Relaxed structures from a DFT study of GaEt3 adsorbed on bare Ti(0001)

They can include metastable forms and reference structures, such as a clean host or a free molecule. Learned potentials proposed many of the starting structures, and made any amorphous part.

A slab (C6GaH15Ti64, net moment 7.7 μB), relaxed in r2SCAN+rVV10 with the first 32 atoms held:
86
Lattice="11.7103 0 0 -5.8552 10.1414 0 0 0 28" pbc="T T F"
Ti 0 1.69 5
Ti 2.928 1.69 5
Ti 5.855 1.69 5
Ti 8.783 1.69 5
Ti -1.464 4.226 5
Ti 1.464 4.226 5
Ti 4.391 4.226 5
Ti 7.319 4.226 5
Ti -2.928 6.761 5
Ti 0 6.761 5
Ti 2.928 6.761 5
Ti 5.855 6.761 5
Ti -4.391 9.296 5
Ti -1.464 9.296 5
Ti 1.464 9.296 5
Ti 4.391 9.296 5
Ti 1.464 0.845 7.313
Ti 4.391 0.845 7.313
Ti 7.319 0.845 7.313
Ti 10.246 0.845 7.313
Ti 0 3.381 7.313
Ti 2.928 3.381 7.313
Ti 5.855 3.381 7.313
Ti 8.783 3.381 7.313
Ti -1.464 5.916 7.313
Ti 1.464 5.916 7.313
Ti 4.391 5.916 7.313
Ti 7.319 5.916 7.313
Ti -2.928 8.451 7.313
Ti 0 8.451 7.313
Ti 2.928 8.451 7.313
Ti 5.855 8.451 7.313
Ti 2.898 1.604 9.697
Ti 0.003 1.7 9.7
Ti 8.784 1.696 9.736
Ti 1.465 4.222 9.744
Ti 7.317 4.206 9.72
Ti 4.447 4.26 9.698
Ti -0.056 6.76 9.725
Ti 1.506 9.296 9.738
Ti -1.439 9.353 9.703
Ti 5.784 1.723 9.816
Ti -1.427 4.285 9.81
Ti -2.86 6.714 9.819
Ti 2.907 6.763 9.784
Ti 5.856 6.752 9.814
Ti -4.443 9.3 9.794
Ti 4.39 9.27 9.767
Ti 7.286 0.853 11.931
Ti 10.267 0.858 11.919
Ti 3.051 3.308 11.851
Ti 8.789 3.392 11.9
Ti -2.905 8.483 11.887
Ti -0.01 8.488 11.866
Ti 4.313 0.877 11.996
Ti 0.008 3.324 12.003
Ti 5.878 3.465 11.984
Ti 1.374 5.917 11.999
Ti 4.262 5.867 12.03
Ti 7.362 5.891 11.956
Ti 5.824 8.418 12.001
Ti 2.914 8.461 11.998
Ti 1.421 0.89 12.074
Ti -1.332 5.884 12.242
H 0.141 7.013 12.946
H -0.122 1.698 13.016
C 2.448 2.275 13.448
H 3.644 2.454 13.469
C 0.151 4.814 13.627
H 0.062 3.733 13.928
Ga 2.369 4.65 14.06
H 1.506 0.459 14.251
H -1.535 6.132 14.316
C 2.027 1.401 14.591
C -0.64 5.548 14.703
H 2.872 1.041 15.186
H -0.062 6.313 15.223
H 1.309 1.887 15.258
H -1.082 4.865 15.431
C 2.582 4.548 16.024
H 3.337 3.785 16.24
H 3.938 6.242 16.21
H 2.25 6.67 16.417
H 1.642 4.197 16.463
C 2.99 5.893 16.625
H 3.107 5.836 17.712

A slab (C6GaH15Ti64, net moment 14.4 μB), relaxed in r2SCAN+rVV10 with the first 32 atoms held:
86
Lattice="11.7103 0 0 -5.8552 10.1414 0 0 0 28" pbc="T T F"
Ti 0 1.69 5
Ti 2.928 1.69 5
Ti 5.855 1.69 5
Ti 8.783 1.69 5
Ti -1.464 4.226 5
Ti 1.464 4.226 5
Ti 4.391 4.226 5
Ti 7.319 4.226 5
Ti -2.928 6.761 5
Ti 0 6.761 5
Ti 2.928 6.761 5
Ti 5.855 6.761 5
Ti -4.391 9.296 5
Ti -1.464 9.296 5
Ti 1.464 9.296 5
Ti 4.391 9.296 5
Ti 1.464 0.845 7.313
Ti 4.391 0.845 7.313
Ti 7.319 0.845 7.313
Ti 10.246 0.845 7.313
Ti 0 3.381 7.313
Ti 2.928 3.381 7.313
Ti 5.855 3.381 7.313
Ti 8.783 3.381 7.313
Ti -1.464 5.916 7.313
Ti 1.464 5.916 7.313
Ti 4.391 5.916 7.313
Ti 7.319 5.916 7.313
Ti -2.928 8.451 7.313
Ti 0 8.451 7.313
Ti 2.928 8.451 7.313
Ti 5.855 8.451 7.313
Ti 1.458 4.156 9.567
Ti -0.132 6.872 9.642
Ti 8.876 1.657 9.732
Ti 7.316 4.165 9.689
Ti -1.394 4.325 9.693
Ti 5.878 6.587 9.741
Ti -2.972 6.713 9.736
Ti 1.481 9.186 9.742
Ti -0.024 1.629 9.781
Ti 2.824 1.653 9.819
Ti 5.735 1.776 9.763
Ti 4.305 4.291 9.792
Ti 3.139 6.889 9.767
Ti -4.343 9.287 9.784
Ti -1.388 9.36 9.802
Ti 4.367 9.378 9.784
Ti 1.441 5.942 11.539
Ti 7.253 0.893 11.802
Ti 8.898 3.379 11.811
Ti 0.041 3.401 11.88
Ti 2.806 3.446 11.938
Ti 4.273 0.863 12.013
Ti -1.348 5.952 12.018
Ti 5.851 8.212 11.968
Ti -2.818 8.398 11.989
Ti 0.072 8.419 12.004
Ti 5.824 3.553 12.129
Ti 7.486 5.804 12.092
Ti 2.994 8.616 12.128
Ti 1.317 0.716 12.16
Ti 10.243 0.862 12.285
Ti 4.262 5.825 12.309
H 7.581 4.073 12.888
H 8.523 0.23 12.974
H 0.003 1.909 12.999
H 4.167 4.022 13.049
H -2.78 6.738 13.061
H -2.927 10.07 13.057
C 5.823 9.785 13.439
C 5.939 5.281 13.532
C 6 6.675 13.45
C 4.558 9.169 13.459
Ga 1.235 5.361 13.88
H 6.063 7.257 14.372
H 4.078 8.883 14.408
H -5.359 10.025 14.375
H 6.001 4.753 14.49
C 1.167 5.384 15.855
H -0.351 6.94 16.022
H 1.296 7.549 16.076
H 0.521 4.561 16.174
H 2.17 5.166 16.233
C 0.655 6.721 16.39
H 0.615 6.733 17.483

A slab (C6GaH15Ti64, net moment 3.9 μB), relaxed in r2SCAN+rVV10 with the first 32 atoms held:
86
Lattice="11.7103 0 0 -5.8552 10.1414 0 0 0 28" pbc="T T F"
Ti 0 1.69 5
Ti 2.928 1.69 5
Ti 5.855 1.69 5
Ti 8.783 1.69 5
Ti -1.464 4.226 5
Ti 1.464 4.226 5
Ti 4.391 4.226 5
Ti 7.319 4.226 5
Ti -2.928 6.761 5
Ti 0 6.761 5
Ti 2.928 6.761 5
Ti 5.855 6.761 5
Ti -4.391 9.296 5
Ti -1.464 9.296 5
Ti 1.464 9.296 5
Ti 4.391 9.296 5
Ti 1.464 0.845 7.313
Ti 4.391 0.845 7.313
Ti 7.319 0.845 7.313
Ti 10.246 0.845 7.313
Ti 0 3.381 7.313
Ti 2.928 3.381 7.313
Ti 5.855 3.381 7.313
Ti 8.783 3.381 7.313
Ti -1.464 5.916 7.313
Ti 1.464 5.916 7.313
Ti 4.391 5.916 7.313
Ti 7.319 5.916 7.313
Ti -2.928 8.451 7.313
Ti 0 8.451 7.313
Ti 2.928 8.451 7.313
Ti 5.855 8.451 7.313
Ti 0.029 1.596 9.741
Ti 5.913 1.697 9.713
Ti -1.494 4.246 9.71
Ti 1.559 4.269 9.729
Ti 2.906 6.803 9.746
Ti 5.892 6.755 9.747
Ti -1.432 9.246 9.707
Ti 4.348 9.285 9.742
Ti 2.819 1.743 9.799
Ti 8.829 1.718 9.767
Ti 4.351 4.121 9.785
Ti 7.302 4.254 9.798
Ti 0.004 6.716 9.775
Ti -2.95 6.775 9.787
Ti 1.471 9.299 9.777
Ti -4.336 9.384 9.801
Ti 4.366 0.842 11.804
Ti 0.016 3.372 11.812
Ti 10.282 0.821 11.946
Ti 5.844 3.341 11.949
Ti 4.383 5.896 11.864
Ti -2.887 8.503 11.946
Ti 5.849 8.488 11.896
Ti 7.346 0.854 11.95
Ti 8.803 3.388 11.961
Ti -1.478 5.89 11.958
Ti 1.479 5.863 11.971
Ti 7.312 5.94 12.011
Ti 0.007 8.425 11.954
Ti 2.926 8.446 11.992
Ti 2.859 3.365 12.225
Ti 1.429 0.894 12.417
H 3.993 3.753 13.865
H 0.635 0.085 14.032
H 2.464 0.296 13.974
Ga 1.222 2.953 14.24
C 1.505 0.702 14.467
C 3.2 3.545 14.652
H -1.869 3.256 14.922
H 2.649 5.623 15.022
H 3.647 2.707 15.198
C 3.152 4.795 15.531
H 10.387 1.755 15.646
C -1.312 2.843 15.771
C 0.105 3.405 15.817
H 4.155 5.142 15.802
C 1.595 0.427 15.946
H 0.077 4.497 15.88
H -4.067 9.511 16.147
H 0.667 0.702 16.45
H 2.402 1.006 16.4
H 2.607 4.601 16.457
H 0.629 3.057 16.714
H 9.83 3.075 16.677

The free adsorbate (C6GaH15), relaxed in r2SCAN+rVV10:
22
C6GaH15
Ga -0.027 -0.224 -0.356
C 0.832 -2.993 0.27
C -0.228 -2.181 -0.474
H 0.671 -4.07 0.178
H 1.835 -2.783 -0.107
H 0.842 -2.758 1.337
H -1.232 -2.431 -0.112
H -0.242 -2.447 -1.537
C 1.637 2.066 0.517
C 1.478 0.552 0.657
H 0.737 2.596 0.833
H 2.468 2.453 1.114
H 1.823 2.355 -0.52
H 2.396 0.035 0.359
H 1.334 0.277 1.709
C -2.341 1.462 -0.028
C -1.378 0.989 -1.128
H -2.88 0.626 0.425
H -1.813 1.978 0.778
H -3.093 2.155 -0.413
H -0.883 1.854 -1.579
H -1.936 0.49 -1.924

A slab (C6GaH15Ti64, net moment 9.8 μB), relaxed in rev-vdW-DF2 with the first 32 atoms held:
86
Lattice="11.6682 0 0 -5.8341 10.1049 0 0 0 27.8992" pbc="T T F"
Ti 0 1.684 4.982
Ti 2.917 1.684 4.982
Ti 5.834 1.684 4.982
Ti 8.751 1.684 4.982
Ti -1.459 4.211 4.982
Ti 1.459 4.211 4.982
Ti 4.375 4.211 4.982
Ti 7.293 4.211 4.982
Ti -2.917 6.737 4.982
Ti 0 6.737 4.982
Ti 2.917 6.737 4.982
Ti 5.834 6.737 4.982
Ti -4.375 9.262 4.982
Ti -1.459 9.262 4.982
Ti 1.459 9.262 4.982
Ti 4.375 9.262 4.982
Ti 1.459 0.842 7.287
Ti 4.375 0.842 7.287
Ti 7.293 0.842 7.287
Ti 10.209 0.842 7.287
Ti 0 3.369 7.287
Ti 2.918 3.369 7.287
Ti 5.834 3.369 7.287
Ti 8.751 3.369 7.287
Ti -1.459 5.895 7.287
Ti 1.459 5.895 7.287
Ti 4.375 5.895 7.287
Ti 7.293 5.895 7.287
Ti -2.917 8.421 7.287
Ti 0 8.421 7.287
Ti 2.918 8.421 7.287
Ti 5.834 8.421 7.287
Ti 2.794 1.747 9.645
Ti 5.905 1.734 9.633
Ti -1.516 4.181 9.631
Ti 5.812 6.665 9.623
Ti -1.474 9.136 9.648
Ti 4.297 9.29 9.629
Ti 0.018 1.566 9.744
Ti 8.767 1.706 9.665
Ti 4.372 4.145 9.684
Ti 7.322 4.239 9.664
Ti 1.489 4.273 9.656
Ti 0.06 6.741 9.657
Ti 2.908 6.748 9.707
Ti -3.018 6.829 9.742
Ti -4.252 9.341 9.723
Ti 1.389 9.312 9.685
Ti 4.335 0.819 11.651
Ti 0.022 3.391 11.739
Ti -1.437 5.901 11.736
Ti 5.86 8.436 11.664
Ti 2.885 3.327 11.848
Ti 8.743 3.361 11.844
Ti 4.373 5.884 11.834
Ti -0.05 8.408 11.847
Ti 2.897 8.436 11.844
Ti 10.182 0.79 11.852
Ti 7.311 0.858 11.867
Ti 5.863 3.384 11.851
Ti 1.456 5.893 11.899
Ti 7.233 5.913 11.852
Ti 1.513 0.889 12.306
Ti -2.853 8.433 12.315
H 1.085 2.029 13.846
H 0.44 0.282 13.882
H -2.069 7.512 13.86
H -3.903 7.827 13.912
Ga 3.386 0.268 14.146
C 1.216 0.995 14.358
C -2.894 8.146 14.375
H 5.328 2.565 15.082
C 4.277 0.809 15.847
C 0.884 1.166 15.822
H 3.748 2.94 15.778
C -2.893 7.784 15.842
H 5.186 0.191 15.933
C 4.634 2.295 15.896
H -0.138 1.557 15.958
H -3.064 6.704 15.989
H 1.58 1.867 16.304
H -1.932 8.041 16.309
H 0.947 0.208 16.358
H -3.684 8.321 16.385
H 3.623 0.534 16.691
H 5.118 2.571 16.848

A slab (C6GaH15Ti64, net moment 3.1 μB), relaxed in vdW-DF2 with the first 32 atoms held:
86
Lattice="11.8977 0 0 -5.9488 10.3037 0 0 0 28.448" pbc="T T F"
Ti 0 1.717 5.08
Ti 2.975 1.717 5.08
Ti 5.949 1.717 5.08
Ti 8.924 1.717 5.08
Ti -1.487 4.294 5.08
Ti 1.487 4.294 5.08
Ti 4.461 4.294 5.08
Ti 7.436 4.294 5.08
Ti -2.975 6.869 5.08
Ti 0 6.869 5.08
Ti 2.975 6.869 5.08
Ti 5.949 6.869 5.08
Ti -4.461 9.445 5.08
Ti -1.487 9.445 5.08
Ti 1.487 9.445 5.08
Ti 4.461 9.445 5.08
Ti 1.487 0.859 7.43
Ti 4.461 0.859 7.43
Ti 7.436 0.859 7.43
Ti 10.41 0.859 7.43
Ti 0 3.435 7.43
Ti 2.975 3.435 7.43
Ti 5.949 3.435 7.43
Ti 8.924 3.435 7.43
Ti -1.487 6.011 7.43
Ti 1.487 6.011 7.43
Ti 4.461 6.011 7.43
Ti 7.436 6.011 7.43
Ti -2.975 8.586 7.43
Ti 0 8.586 7.43
Ti 2.975 8.586 7.43
Ti 5.949 8.586 7.43
Ti 8.933 1.744 9.845
Ti 2.864 1.773 9.843
Ti 6 1.753 9.831
Ti -1.547 4.261 9.824
Ti 7.467 4.308 9.845
Ti 1.511 4.351 9.834
Ti 5.931 6.809 9.809
Ti 0.058 6.868 9.834
Ti -1.498 9.329 9.845
Ti 4.399 9.464 9.815
Ti 0.033 1.605 9.948
Ti 4.465 4.245 9.871
Ti 2.967 6.875 9.896
Ti -3.058 6.967 9.944
Ti -4.329 9.524 9.944
Ti 1.442 9.486 9.87
Ti 4.399 0.822 11.92
Ti 5.97 8.593 11.908
Ti 0.023 3.468 11.977
Ti -1.45 6.012 11.972
Ti 10.368 0.806 12.062
Ti 7.457 0.873 12.088
Ti 2.937 3.407 12.06
Ti 5.98 3.448 12.074
Ti 8.913 3.423 12.077
Ti 1.485 6.006 12.119
Ti 4.47 6.009 12.07
Ti 7.374 6.014 12.061
Ti -0.037 8.562 12.058
Ti 2.971 8.6 12.079
Ti 1.56 0.917 12.592
Ti -2.882 8.605 12.604
H 0.463 0.293 14.276
H 1.044 2.015 14.251
H -2.149 7.639 14.252
H -3.931 7.981 14.347
Ga 3.488 0.292 14.482
C 1.216 1.002 14.724
C -2.928 8.291 14.751
H 5.383 2.667 15.489
C 4.389 0.856 16.222
C 0.933 1.133 16.22
H 3.803 2.975 16.2
C -2.88 7.986 16.25
H 5.309 0.268 16.294
C 4.706 2.363 16.293
H -0.089 1.481 16.402
H -3.068 6.924 16.444
H 1.048 0.172 16.728
H 1.615 1.845 16.689
H -1.902 8.234 16.668
H -3.633 8.559 16.795
H 3.746 0.556 17.054
H 5.184 2.628 17.243

A slab (C6GaH15Ti64, net moment 8.8 μB), relaxed in rev-vdW-DF2 with the first 32 atoms held:
86
Lattice="11.6682 0 0 -5.8341 10.1049 0 0 0 27.8992" pbc="T T F"
Ti 0 1.684 4.982
Ti 2.917 1.684 4.982
Ti 5.834 1.684 4.982
Ti 8.751 1.684 4.982
Ti -1.459 4.211 4.982
Ti 1.459 4.211 4.982
Ti 4.375 4.211 4.982
Ti 7.293 4.211 4.982
Ti -2.917 6.737 4.982
Ti 0 6.737 4.982
Ti 2.917 6.737 4.982
Ti 5.834 6.737 4.982
Ti -4.375 9.262 4.982
Ti -1.459 9.262 4.982
Ti 1.459 9.262 4.982
Ti 4.375 9.262 4.982
Ti 1.459 0.842 7.287
Ti 4.375 0.842 7.287
Ti 7.293 0.842 7.287
Ti 10.209 0.842 7.287
Ti 0 3.369 7.287
Ti 2.918 3.369 7.287
Ti 5.834 3.369 7.287
Ti 8.751 3.369 7.287
Ti -1.459 5.895 7.287
Ti 1.459 5.895 7.287
Ti 4.375 5.895 7.287
Ti 7.293 5.895 7.287
Ti -2.917 8.421 7.287
Ti 0 8.421 7.287
Ti 2.918 8.421 7.287
Ti 5.834 8.421 7.287
Ti 1.467 4.23 9.524
Ti 8.861 1.64 9.642
Ti 7.27 4.122 9.616
Ti -1.427 4.33 9.614
Ti 4.359 4.256 9.65
Ti -0.099 6.829 9.63
Ti -0.006 1.616 9.675
Ti 2.788 1.615 9.728
Ti 5.67 1.801 9.672
Ti 5.847 6.588 9.681
Ti -2.944 6.704 9.653
Ti 1.47 9.155 9.653
Ti -4.353 9.265 9.726
Ti -1.382 9.338 9.685
Ti 4.36 9.308 9.706
Ti 3.092 6.811 9.764
Ti 7.218 0.908 11.655
Ti 0.045 3.372 11.725
Ti 8.843 3.357 11.698
Ti 1.413 5.93 11.659
Ti 2.836 3.421 11.757
Ti 4.267 0.878 11.909
Ti -1.381 5.933 11.935
Ti 5.838 8.17 11.917
Ti -2.83 8.394 11.883
Ti 0.023 8.459 11.881
Ti 5.851 3.517 12.042
Ti 7.484 5.79 11.995
Ti 2.978 8.59 12.018
Ti 1.307 0.736 12.12
Ti 10.199 0.847 12.146
Ti 4.306 5.784 12.164
H 7.578 4.056 12.836
H 8.475 0.246 12.851
H -0.063 1.918 12.887
H 4.182 3.939 12.924
H -2.771 6.758 12.99
H -2.896 10.041 12.977
C 5.99 6.628 13.405
C 4.519 9.139 13.382
C 5.779 9.767 13.386
C 5.936 5.233 13.46
Ga 1.346 4.492 13.841
H 6.056 7.205 14.339
H 4.001 8.853 14.321
H -5.374 10.025 14.335
H 5.995 4.674 14.411
C 1.399 4.565 15.831
H 2.003 6.662 16.016
H 2.365 4.136 16.145
H 0.251 6.417 16.061
H 0.609 3.889 16.198
C 1.214 5.984 16.375
H 1.24 6.001 17.477

A slab (C6GaH15Ti64, net moment 1.3 μB), relaxed in vdW-DF2 with the first 32 atoms held:
86
Lattice="11.8977 0 0 -5.9488 10.3037 0 0 0 28.448" pbc="T T F"
Ti 0 1.717 5.08
Ti 2.975 1.717 5.08
Ti 5.949 1.717 5.08
Ti 8.924 1.717 5.08
Ti -1.487 4.294 5.08
Ti 1.487 4.294 5.08
Ti 4.461 4.294 5.08
Ti 7.436 4.294 5.08
Ti -2.975 6.869 5.08
Ti 0 6.869 5.08
Ti 2.975 6.869 5.08
Ti 5.949 6.869 5.08
Ti -4.461 9.445 5.08
Ti -1.487 9.445 5.08
Ti 1.487 9.445 5.08
Ti 4.461 9.445 5.08
Ti 1.487 0.859 7.43
Ti 4.461 0.859 7.43
Ti 7.436 0.859 7.43
Ti 10.41 0.859 7.43
Ti 0 3.435 7.43
Ti 2.975 3.435 7.43
Ti 5.949 3.435 7.43
Ti 8.924 3.435 7.43
Ti -1.487 6.011 7.43
Ti 1.487 6.011 7.43
Ti 4.461 6.011 7.43
Ti 7.436 6.011 7.43
Ti -2.975 8.586 7.43
Ti 0 8.586 7.43
Ti 2.975 8.586 7.43
Ti 5.949 8.586 7.43
Ti 1.489 4.322 9.729
Ti 9.023 1.665 9.83
Ti 7.404 4.217 9.807
Ti 4.438 4.322 9.829
Ti -1.445 4.412 9.799
Ti -3.006 6.834 9.845
Ti -0.083 6.959 9.815
Ti 1.517 9.347 9.838
Ti 2.844 1.644 9.918
Ti -0.011 1.675 9.864
Ti 5.79 1.83 9.861
Ti 5.965 6.716 9.873
Ti -4.444 9.445 9.919
Ti -1.416 9.514 9.868
Ti 4.466 9.492 9.904
Ti 3.149 6.949 9.951
Ti 7.35 0.92 11.896
Ti 9.019 3.426 11.913
Ti 1.452 6.062 11.91
Ti 0.036 3.456 11.989
Ti 2.877 3.474 11.993
Ti 4.351 0.884 12.131
Ti -2.885 8.559 12.114
Ti 0.036 8.637 12.087
Ti -1.407 6.064 12.15
Ti 5.963 8.307 12.171
Ti 1.32 0.732 12.349
Ti 5.973 3.579 12.277
Ti 7.648 5.898 12.262
Ti 3.055 8.747 12.251
Ti 10.387 0.873 12.392
Ti 4.384 5.866 12.359
H 8.635 0.25 13.071
H -0.061 1.943 13.093
H 4.269 3.954 13.13
H 7.738 4.09 13.064
H -2.807 6.896 13.226
H -2.966 10.245 13.194
C 6.03 5.348 13.729
C 6.084 6.737 13.69
C 4.62 9.325 13.657
C 5.881 9.944 13.661
Ga 1.383 4.62 14.149
H 6.133 7.296 14.627
H 4.116 9.057 14.598
H -5.52 10.197 14.61
H 6.073 4.79 14.672
H 3.774 5.291 16.132
C 1.658 4.706 16.172
H 2.663 6.657 16.235
H 1.832 3.68 16.511
H 0.719 5.046 16.617
C 2.83 5.629 16.571
H 2.963 5.655 17.657

A slab (Ti64, net moment 4.1 μB), relaxed in r2SCAN+rVV10 with the first 32 atoms held:
64
Lattice="11.7103 0 0 -5.8552 10.1414 0 0 0 24" pbc="T T F"
Ti 0 1.69 5
Ti 2.928 1.69 5
Ti 5.855 1.69 5
Ti 8.783 1.69 5
Ti -1.464 4.226 5
Ti 1.464 4.226 5
Ti 4.391 4.226 5
Ti 7.319 4.226 5
Ti -2.928 6.761 5
Ti 0 6.761 5
Ti 2.928 6.761 5
Ti 5.855 6.761 5
Ti -4.391 9.296 5
Ti -1.464 9.296 5
Ti 1.464 9.296 5
Ti 4.391 9.296 5
Ti 1.464 0.845 7.313
Ti 4.391 0.845 7.313
Ti 7.319 0.845 7.313
Ti 10.246 0.845 7.313
Ti 0 3.381 7.313
Ti 2.928 3.381 7.313
Ti 5.855 3.381 7.313
Ti 8.783 3.381 7.313
Ti -1.464 5.916 7.313
Ti 1.464 5.916 7.313
Ti 4.391 5.916 7.313
Ti 7.319 5.916 7.313
Ti -2.928 8.451 7.313
Ti 0 8.451 7.313
Ti 2.928 8.451 7.313
Ti 5.855 8.451 7.313
Ti 1.468 4.202 9.744
Ti -0.048 6.778 9.732
Ti 2.984 6.779 9.737
Ti -0.004 1.694 9.781
Ti 2.935 1.696 9.786
Ti 5.859 1.669 9.765
Ti 8.792 1.671 9.763
Ti -1.442 4.229 9.761
Ti 4.375 4.225 9.762
Ti 7.322 4.22 9.765
Ti -2.931 6.737 9.775
Ti 5.869 6.735 9.774
Ti 1.471 9.242 9.768
Ti -4.389 9.295 9.783
Ti -1.454 9.304 9.773
Ti 4.387 9.301 9.775
Ti 1.465 5.986 11.831
Ti 7.325 0.813 11.948
Ti 5.843 3.371 11.945
Ti 8.802 3.371 11.945
Ti 1.462 0.85 11.979
Ti 4.377 0.842 11.98
Ti 10.265 0.838 11.98
Ti 0.007 3.4 11.97
Ti 2.924 3.407 11.974
Ti -1.451 5.893 11.98
Ti 4.389 5.892 11.979
Ti 7.324 5.914 11.984
Ti -2.908 8.428 11.959
Ti 5.836 8.424 11.959
Ti 0.002 8.459 11.985
Ti 2.927 8.456 11.993
